Relaxed structures: P21/m Ir4Si5(001) on P6/mmm HfB2(10-11)

4 cells of Ir4Si5(001) on 6 of HfB2(10-11), with [120] along [1-543]; the film is strained by +1.2% and −3.9% in the plane and +0.9% along its normal. The learned potential PET-MAD placed the film on the substrate, for up to three pairs of terminations. DFT then relaxed up to 6 Å on each side of the interface, with the rest of the substrate held and the rest of the film rigid, and the same atoms of each slab alone.

The strained slab of P21/m Ir4Si5(001) alone (32 Ir and 40 Si atoms), relaxed in r2SCAN+rVV10:
72
Lattice="-7.8319 4.4089 0 -3.1328 -8.8179 0 0 0 24" pbc="T T F"
Ir -2.515 -4.375 6.669
Ir -9.178 -3.231 6.666
Ir -3.747 -1.134 6.663
Ir -4.934 2.285 6.651
Si -7.102 -4.367 6.786
Si -1.617 -2.18 6.791
Si -8.23 -1.046 6.786
Si -2.925 1.076 6.791
Si -3.416 -6.611 7.52
Si -4.65 -3.363 7.48
Si -5.846 -0.036 7.467
Si -7.013 3.316 7.48
Si -7.008 -6.195 8.621
Si -1.495 -3.981 8.643
Si -8.152 -2.88 8.643
Si -2.703 -0.701 8.624
Ir -5.14 -7.384 9.105
Ir -6.3 -4.084 9.172
Ir -0.826 -1.841 9.169
Ir -7.476 -0.756 9.2
Ir -3.584 -4.859 9.302
Ir -10.238 -3.764 9.3
Ir -4.77 -1.567 9.301
Ir -5.941 1.737 9.291
Si -8.418 -4.937 10.325
Si -2.935 -2.723 10.329
Si -9.591 -1.624 10.328
Si -4.112 0.578 10.323
Si -5.014 -5.458 11.11
Si -6.191 -2.152 11.117
Si -0.709 0.06 11.108
Si -7.366 1.16 11.112
Ir -2.949 -4.585 12.032
Ir -6.827 -4.261 12.004
Ir -9.606 -3.483 12.032
Ir -1.345 -2.056 12.004
Ir -4.124 -1.279 12.032
Ir -8.002 -0.954 12.004
Ir -2.52 1.251 12.004
Ir -5.299 2.028 12.032
Si -3.601 -6.704 12.952
Si -4.776 -3.397 12.952
Si -5.951 -0.09 12.952
Si -7.126 3.216 12.952
Si -6.848 -6.125 13.736
Si -8.023 -2.819 13.736
Si -2.541 -0.614 13.736
Si -9.198 0.488 13.736
Ir -5.053 -7.305 14.774
Ir -3.513 -4.805 14.791
Ir -6.228 -3.999 14.774
Ir -10.17 -3.703 14.791
Ir -0.746 -1.794 14.774
Ir -4.688 -1.499 14.791
Ir -7.403 -0.692 14.774
Ir -5.862 1.808 14.791
Si -8.335 -4.894 15.402
Si -2.852 -2.69 15.402
Si -9.509 -1.587 15.402
Si -4.027 0.617 15.402
Si -5.093 -5.486 16.605
Si -6.267 -2.18 16.605
Si -0.785 0.025 16.605
Si -7.442 1.127 16.605
Si -2.804 -4.541 17.294
Si -9.461 -3.439 17.294
Si -3.979 -1.235 17.294
Si -5.154 2.072 17.294
Ir -7.335 -4.547 17.356
Ir -1.853 -2.343 17.356
Ir -8.51 -1.241 17.356
Ir -3.028 0.964 17.356

The interface (72 B, 36 Hf, 32 Ir and 40 Si atoms), relaxed in r2SCAN+rVV10:
180
Lattice="-7.8319 4.4089 0 -3.1328 -8.8179 0 0 0 38.4" pbc="T T F"
B -6.264 -6.543 7.197
B -3.131 -6.543 7.197
B -7.83 -2.134 7.197
B -4.697 -2.134 7.197
B -1.565 -2.134 7.197
B -6.264 2.275 7.197
Hf -9.397 -3.984 7.454
Hf -6.265 -3.984 7.454
Hf -3.132 -3.984 7.454
Hf -7.831 0.425 7.454
Hf -4.698 0.425 7.454
Hf -1.565 0.425 7.454
B -7.83 -5.916 7.677
B -4.697 -5.916 7.677
B -9.397 -1.507 7.677
B -6.264 -1.507 7.677
B -3.131 -1.507 7.677
B -7.83 2.902 7.677
B -7.832 -4.773 9.207
B -4.699 -4.773 9.207
B -9.398 -0.364 9.207
B -6.266 -0.364 9.207
B -3.133 -0.364 9.207
B -7.832 4.045 9.207
Hf -6.266 -6.69 9.593
Hf -3.133 -6.69 9.593
Hf -7.832 -2.281 9.593
Hf -4.7 -2.281 9.593
Hf -1.567 -2.281 9.593
Hf -6.266 2.128 9.593
B -9.399 -4.196 9.893
B -6.266 -4.196 9.893
B -3.134 -4.196 9.893
B -7.833 0.213 9.893
B -4.7 0.213 9.893
B -1.567 0.213 9.893
B -4.699 -7.491 11.343
B -9.398 -3.082 11.343
B -6.265 -3.082 11.343
B -3.132 -3.082 11.343
B -7.832 1.327 11.343
B -4.699 1.327 11.343
Hf -7.832 -5.002 11.694
Hf -4.699 -5.002 11.694
Hf -9.398 -0.593 11.694
Hf -6.266 -0.593 11.694
Hf -3.133 -0.593 11.694
Hf -7.832 3.816 11.694
B -6.266 -6.935 12.043
B -3.133 -6.935 12.043
B -7.832 -2.526 12.043
B -4.699 -2.526 12.043
B -1.566 -2.526 12.043
B -6.266 1.883 12.043
B -6.266 -5.822 13.468
B -3.133 -5.822 13.468
B -7.832 -1.413 13.468
B -4.699 -1.413 13.468
B -1.566 -1.413 13.468
B -6.266 2.996 13.468
Hf -4.703 -7.751 13.832
Hf -9.401 -3.339 13.824
Hf -6.265 -3.338 13.815
Hf -3.128 -3.339 13.832
Hf -7.83 1.07 13.826
Hf -4.698 1.068 13.835
B -7.837 -5.259 14.173
B -4.698 -5.258 14.177
B -3.13 -0.85 14.181
B -9.396 -0.85 14.177
B -6.262 -0.85 14.173
B -7.837 3.56 14.177
B -3.146 -8.541 15.625
B -1.559 -4.153 15.635
B -7.838 -4.144 15.616
B -4.693 -4.144 15.625
B -6.263 0.26 15.62
B -3.142 0.27 15.64
Hf -3.14 -6.063 15.944
Hf -6.271 -6.042 15.944
Hf -4.682 -1.666 15.95
Hf -7.832 -1.656 15.956
Hf -1.56 -1.662 15.997
Hf -6.265 2.756 15.975
B -9.409 -3.574 16.317
B -6.267 -3.585 16.302
B -3.109 -3.598 16.333
B -7.829 0.819 16.328
B -4.697 0.836 16.341
B -1.609 0.837 16.34
B -9.401 -2.452 17.745
B -6.271 -2.484 17.711
B -3.086 -2.478 17.748
B -4.753 -6.818 17.764
B -7.813 1.953 17.768
B -4.686 2 17.773
Hf -3.225 -8.708 18.089
Hf -7.833 -4.315 18.125
Hf -6.274 -0.032 18.062
Hf -4.704 -4.352 18.157
B -4.688 -1.923 18.242
Hf -9.371 0.015 18.192
Hf -3.173 0.04 18.248
B -3.154 -6.275 18.257
B -6.281 -6.203 18.398
B -7.811 -1.905 18.368
B -6.289 2.536 18.382
B -1.521 -1.989 18.492
Si -5.409 1.39 19.968
Si -3.19 -5.806 20.127
Si -9.597 -4.938 20.072
Si -4.472 -2.193 20.12
Si -7.635 -1.694 20.433
Si -6.322 -5.229 20.489
Si -1.024 -2.742 20.611
Si -1.844 0.313 20.588
Ir -4.336 -4.171 21.396
Ir -8.024 -3.869 21.407
Ir -5.638 -0.625 21.402
Ir -9.387 -0.511 21.447
Ir -2.971 -7.701 21.465
Ir -3.67 1.481 21.459
Ir -2.833 -1.589 21.634
Ir -6.665 2.323 21.732
Si -6.113 -2.862 22.434
Si -4.851 -6.355 22.472
Si -0.68 -0.872 22.607
Si -7.435 0.281 22.563
Si -2.842 -3.529 23.285
Si -9.447 -2.451 23.308
Si -4.018 -0.241 23.35
Si -8.224 -5.769 23.393
Ir -4.867 -4.439 24.226
Ir -7.623 -3.615 24.213
Ir -3.667 -7.747 24.263
Ir -2.181 -1.435 24.337
Ir -6.058 -1.113 24.256
Ir -8.876 -0.331 24.269
Ir -3.286 1.839 24.257
Ir -7.193 2.171 24.368
Si -3.081 -5.63 25.188
Si -9.682 -4.515 25.177
Si -4.253 -2.335 25.185
Si -5.373 0.984 25.199
Si -6.441 -5.091 25.964
Si -7.616 -1.784 25.964
Si -2.133 0.421 25.964
Si -8.79 1.523 25.964
Ir -3.155 -7.535 27.095
Ir -4.33 -4.228 27.095
Ir -8.25 -3.917 27.052
Ir -2.768 -1.712 27.052
Ir -5.504 -0.921 27.095
Ir -9.425 -0.61 27.052
Ir -3.943 1.594 27.052
Ir -6.679 2.386 27.095
Si -5.01 -6.353 27.686
Si -6.185 -3.046 27.686
Si -0.703 -0.842 27.686
Si -7.36 0.261 27.686
Si -8.107 -5.697 28.714
Si -2.624 -3.492 28.714
Si -9.281 -2.39 28.714
Si -3.799 -0.185 28.714
Si -3.883 -7.811 29.446
Si -5.058 -4.505 29.446
Si -6.233 -1.198 29.446
Si -7.407 2.109 29.446
Ir -5.95 -6.684 29.807
Ir -7.125 -3.377 29.807
Ir -1.642 -1.173 29.807
Ir -8.299 -0.07 29.807
Ir -3.339 -3.879 30.88
Ir -9.996 -2.776 30.88
Ir -4.514 -0.572 30.88
Ir -5.689 2.735 30.88
Si -4.146 -6.029 31.282
Si -5.321 -2.723 31.282
Si -6.496 0.584 31.282
Si -7.67 3.891 31.282

The strained slab of P21/m Ir4Si5(001) alone (32 Ir and 40 Si atoms), relaxed in r2SCAN+rVV10:
72
Lattice="-7.8319 4.4089 0 -3.1328 -8.8179 0 0 0 25.6" pbc="T T F"
Si -3.043 -5.577 6.965
Si -5.392 1.037 6.964
Si -9.931 -4.577 7.501
Si -4.448 -2.372 7.501
Si -6.409 -5.069 8.049
Si -7.562 -1.696 8.035
Si -2.079 0.508 8.035
Si -8.759 1.544 8.049
Ir -3.18 -7.329 8.681
Ir -4.289 -4.32 8.708
Ir -5.53 -0.715 8.681
Ir -6.639 2.293 8.708
Ir -8.146 -3.794 8.757
Ir -2.664 -1.589 8.757
Ir -9.383 -0.548 8.764
Ir -3.9 1.656 8.764
Si -5.03 -6.339 9.838
Si -6.057 -2.97 9.785
Si -0.574 -0.765 9.785
Si -7.38 0.275 9.838
Si -8.311 -5.765 10.573
Si -2.829 -3.56 10.573
Si -9.496 -2.438 10.568
Si -4.014 -0.234 10.568
Ir -3.708 -7.745 11.523
Ir -4.885 -4.427 11.531
Ir -7.674 -3.634 11.5
Ir -2.192 -1.43 11.5
Ir -6.057 -1.131 11.523
Ir -7.234 2.186 11.531
Ir -8.85 -0.334 11.557
Ir -3.367 1.87 11.556
Si -3.08 -5.628 12.446
Si -9.721 -4.518 12.434
Si -4.239 -2.313 12.434
Si -5.429 0.986 12.446
Si -6.466 -5.084 13.215
Si -7.641 -1.777 13.215
Si -2.159 0.427 13.215
Si -8.816 1.529 13.215
Ir -3.18 -7.528 14.347
Ir -4.355 -4.221 14.347
Ir -8.276 -3.91 14.303
Ir -2.793 -1.706 14.303
Ir -5.53 -0.914 14.347
Ir -9.45 -0.603 14.303
Ir -3.968 1.601 14.303
Ir -6.705 2.392 14.347
Si -5.036 -6.346 14.937
Si -6.211 -3.039 14.937
Si -0.728 -0.835 14.937
Si -7.386 0.267 14.937
Si -8.132 -5.69 15.965
Si -2.65 -3.485 15.965
Si -9.307 -2.383 15.965
Si -3.824 -0.179 15.965
Si -3.908 -7.805 16.698
Si -5.083 -4.498 16.698
Si -6.258 -1.192 16.698
Si -7.433 2.115 16.698
Ir -5.975 -6.677 17.058
Ir -7.15 -3.37 17.058
Ir -1.668 -1.166 17.058
Ir -8.325 -0.064 17.058
Ir -3.365 -3.872 18.132
Ir -10.022 -2.77 18.132
Ir -4.539 -0.565 18.132
Ir -5.714 2.741 18.132
Si -4.172 -6.023 18.533
Si -5.347 -2.716 18.533
Si -6.521 0.591 18.533
Si -7.696 3.897 18.533

The interface (72 B, 36 Hf, 32 Ir and 40 Si atoms), relaxed in r2SCAN+rVV10:
180
Lattice="-7.8319 4.4089 0 -3.1328 -8.8179 0 0 0 38.4" pbc="T T F"
B -6.264 -6.543 7.107
B -3.131 -6.543 7.107
B -7.83 -2.134 7.107
B -4.697 -2.134 7.107
B -1.565 -2.134 7.107
B -6.264 2.275 7.107
Hf -9.397 -3.984 7.364
Hf -6.265 -3.984 7.364
Hf -3.132 -3.984 7.364
Hf -7.831 0.425 7.364
Hf -4.698 0.425 7.364
Hf -1.565 0.425 7.364
B -7.83 -5.916 7.588
B -4.697 -5.916 7.588
B -9.397 -1.507 7.588
B -6.264 -1.507 7.588
B -3.131 -1.507 7.588
B -7.83 2.902 7.588
B -7.832 -4.773 9.117
B -4.699 -4.773 9.117
B -9.398 -0.364 9.117
B -6.266 -0.364 9.117
B -3.133 -0.364 9.117
B -7.832 4.045 9.117
Hf -6.266 -6.69 9.504
Hf -3.133 -6.69 9.504
Hf -7.832 -2.281 9.504
Hf -4.7 -2.281 9.504
Hf -1.567 -2.281 9.504
Hf -6.266 2.128 9.504
B -9.399 -4.196 9.803
B -6.266 -4.196 9.803
B -3.134 -4.196 9.803
B -7.833 0.213 9.803
B -4.7 0.213 9.803
B -1.567 0.213 9.803
B -4.699 -7.491 11.253
B -9.398 -3.082 11.253
B -6.265 -3.082 11.253
B -3.132 -3.082 11.253
B -7.832 1.327 11.253
B -4.699 1.327 11.253
Hf -7.832 -5.002 11.604
Hf -4.699 -5.002 11.604
Hf -9.398 -0.593 11.604
Hf -6.266 -0.593 11.604
Hf -3.133 -0.593 11.604
Hf -7.832 3.816 11.604
B -6.266 -6.935 11.953
B -3.133 -6.935 11.953
B -7.832 -2.526 11.953
B -4.699 -2.526 11.953
B -1.566 -2.526 11.953
B -6.266 1.883 11.953
B -6.266 -5.822 13.379
B -3.133 -5.822 13.379
B -7.832 -1.413 13.379
B -4.699 -1.413 13.379
B -1.566 -1.413 13.379
B -6.266 2.996 13.379
Hf -4.702 -7.753 13.729
Hf -9.391 -3.34 13.732
Hf -6.265 -3.341 13.734
Hf -3.129 -3.334 13.749
Hf -7.837 1.07 13.744
Hf -4.698 1.069 13.737
B -7.833 -5.266 14.089
B -4.698 -5.26 14.079
B -6.265 -0.852 14.09
B -3.135 -0.856 14.095
B -9.396 -0.848 14.087
B -7.836 3.556 14.084
B -3.132 -8.562 15.496
B -7.831 -4.153 15.526
B -4.694 -4.145 15.503
B -6.265 0.271 15.516
B -3.141 0.26 15.539
B -1.572 -4.15 15.566
Hf -6.279 -6.06 15.855
Hf -3.111 -6.078 15.857
Hf -7.831 -1.665 15.857
Hf -4.688 -1.668 15.907
Hf -1.573 -1.646 15.908
Hf -6.263 2.749 15.882
B -9.369 -3.6 16.22
B -6.283 -3.603 16.233
B -7.864 0.837 16.244
B -1.594 0.821 16.211
B -3.116 -3.577 16.264
B -4.687 0.82 16.261
B -4.726 -6.862 17.567
B -6.289 -2.45 17.646
B -9.361 -2.481 17.663
B -7.849 1.945 17.723
B -4.672 1.972 17.715
B -3.125 -2.428 17.835
Hf -3.132 -8.715 17.907
Hf -4.703 -4.425 17.874
Hf -6.333 -0.018 17.906
Hf -1.59 -4.4 18.119
B -3.108 -6.332 18.178
Hf -7.792 -4.379 18.158
Hf -3.14 0.088 18.193
B -7.845 -1.895 18.325
B -4.753 -1.878 18.335
B -6.269 2.473 18.302
B -6.203 -6.286 18.351
B -1.531 -1.828 18.498
Si -3.63 -6.752 20.025
Si -3.967 -3.277 19.982
Si -6.482 3.563 20.029
Ir -6.166 -2.332 20.064
Ir -7.43 1.44 20.141
Si -5.356 0.043 20.157
Ir -5.452 -5.266 20.395
Ir -0.974 -0.361 20.371
Ir -9.428 -1.629 21.405
Ir -7.968 -4.592 21.488
Ir -2.369 -2.705 21.518
Ir -3.6 0.715 21.497
Si -4.498 -1.563 21.811
Si -5.686 1.932 21.814
Si -3.56 -4.865 21.871
Si -10.26 -3.745 21.875
Si -6.979 -2.419 22.43
Si -8.07 0.829 22.466
Si -5.865 -5.759 22.626
Si -1.537 -0.341 22.645
Si -2.251 -6.239 23.592
Si -8.916 -5.087 23.598
Si -3.405 -2.989 23.599
Si -4.607 0.36 23.576
Ir -5.258 -1.769 24.119
Ir -6.433 1.583 24.14
Ir -4.112 -5.086 24.233
Ir -6.866 -4.213 24.225
Ir -10.782 -3.95 24.227
Ir -1.355 -2.114 24.249
Ir -8.001 -0.95 24.156
Ir -2.562 1.24 24.234
Si -2.02 -4.207 25.333
Si -8.677 -3.105 25.333
Si -3.195 -0.901 25.333
Si -4.37 2.406 25.333
Si -4.252 -7.006 26.085
Si -5.427 -3.699 26.085
Si -6.602 -0.392 26.085
Si -7.777 2.914 26.085
Ir -3.615 -4.891 27
Ir -7.499 -4.565 26.988
Ir -10.272 -3.788 27
Ir -2.017 -2.36 26.988
Ir -4.789 -1.584 27
Ir -8.674 -1.258 26.988
Ir -3.191 0.947 26.988
Ir -5.964 1.723 27
Si -5.676 -5.752 27.95
Si -6.851 -2.445 27.95
Si -1.369 -0.241 27.95
Si -8.026 0.862 27.95
Si -2.392 -6.311 28.722
Si -9.049 -5.209 28.722
Si -3.566 -3.004 28.722
Si -4.741 0.302 28.722
Ir -3.019 -8.429 29.811
Ir -4.194 -5.122 29.811
Ir -6.948 -4.362 29.754
Ir -1.466 -2.157 29.754
Ir -5.369 -1.815 29.811
Ir -8.123 -1.055 29.754
Ir -2.641 1.15 29.754
Ir -6.544 1.492 29.811
Si -2.112 -4.268 30.448
Si -8.769 -3.166 30.448
Si -3.287 -0.962 30.448
Si -4.462 2.345 30.448
Si -4.187 -6.981 31.36
Si -5.362 -3.675 31.36
Si -6.537 -0.368 31.36
Si -7.712 2.939 31.36

The strained slab of P21/m Ir4Si5(001) alone (32 Ir and 40 Si atoms), relaxed in r2SCAN+rVV10:
72
Lattice="-7.8319 4.4089 0 -3.1328 -8.8179 0 0 0 25.6" pbc="T T F"
Si -4.045 -3.192 7.017
Si -6.394 3.421 7.017
Si -3.418 -6.74 7.297
Si -5.768 -0.127 7.297
Ir -5.133 -5.203 7.562
Ir -6.192 -2.414 7.575
Ir -0.71 -0.21 7.575
Ir -7.483 1.41 7.562
Ir -7.874 -4.742 8.629
Ir -2.392 -2.538 8.629
Ir -9.267 -1.634 8.617
Ir -3.785 0.57 8.617
Si -3.352 -4.747 8.976
Si -10.054 -3.794 9.005
Si -4.572 -1.59 9.005
Si -5.702 1.866 8.976
Si -5.801 -5.809 9.711
Si -7.02 -2.51 9.742
Si -1.537 -0.306 9.742
Si -8.15 0.804 9.711
Si -8.876 -5.158 10.746
Si -3.394 -2.953 10.746
Si -2.256 -6.278 10.755
Si -4.605 0.335 10.755
Ir -4.082 -5.068 11.332
Ir -10.743 -3.993 11.342
Ir -5.261 -1.789 11.342
Ir -6.431 1.546 11.332
Ir -6.836 -4.298 11.408
Ir -1.354 -2.093 11.408
Ir -8.017 -0.971 11.366
Ir -2.535 1.234 11.366
Si -2.006 -4.229 12.5
Si -8.663 -3.127 12.5
Si -3.181 -0.922 12.5
Si -4.356 2.385 12.5
Si -4.238 -7.027 13.252
Si -5.413 -3.721 13.252
Si -6.588 -0.414 13.252
Si -7.763 2.893 13.252
Ir -3.601 -4.912 14.167
Ir -7.485 -4.586 14.156
Ir -10.258 -3.81 14.167
Ir -2.003 -2.382 14.156
Ir -4.775 -1.605 14.167
Ir -8.66 -1.279 14.156
Ir -3.177 0.925 14.156
Ir -5.95 1.701 14.167
Si -5.662 -5.773 15.117
Si -6.837 -2.467 15.117
Si -1.355 -0.262 15.117
Si -8.012 0.84 15.117
Si -2.378 -6.333 15.889
Si -9.035 -5.23 15.889
Si -3.552 -3.026 15.889
Si -4.727 0.281 15.889
Ir -6.934 -4.383 16.921
Ir -1.452 -2.179 16.921
Ir -8.109 -1.076 16.921
Ir -2.627 1.128 16.921
Ir -3.005 -8.45 16.978
Ir -4.18 -5.144 16.978
Ir -5.355 -1.837 16.978
Ir -6.53 1.47 16.978
Si -2.098 -4.29 17.616
Si -8.755 -3.188 17.616
Si -3.273 -0.983 17.616
Si -4.448 2.323 17.616
Si -4.173 -7.003 18.527
Si -5.348 -3.696 18.527
Si -6.523 -0.39 18.527
Si -7.698 2.917 18.527
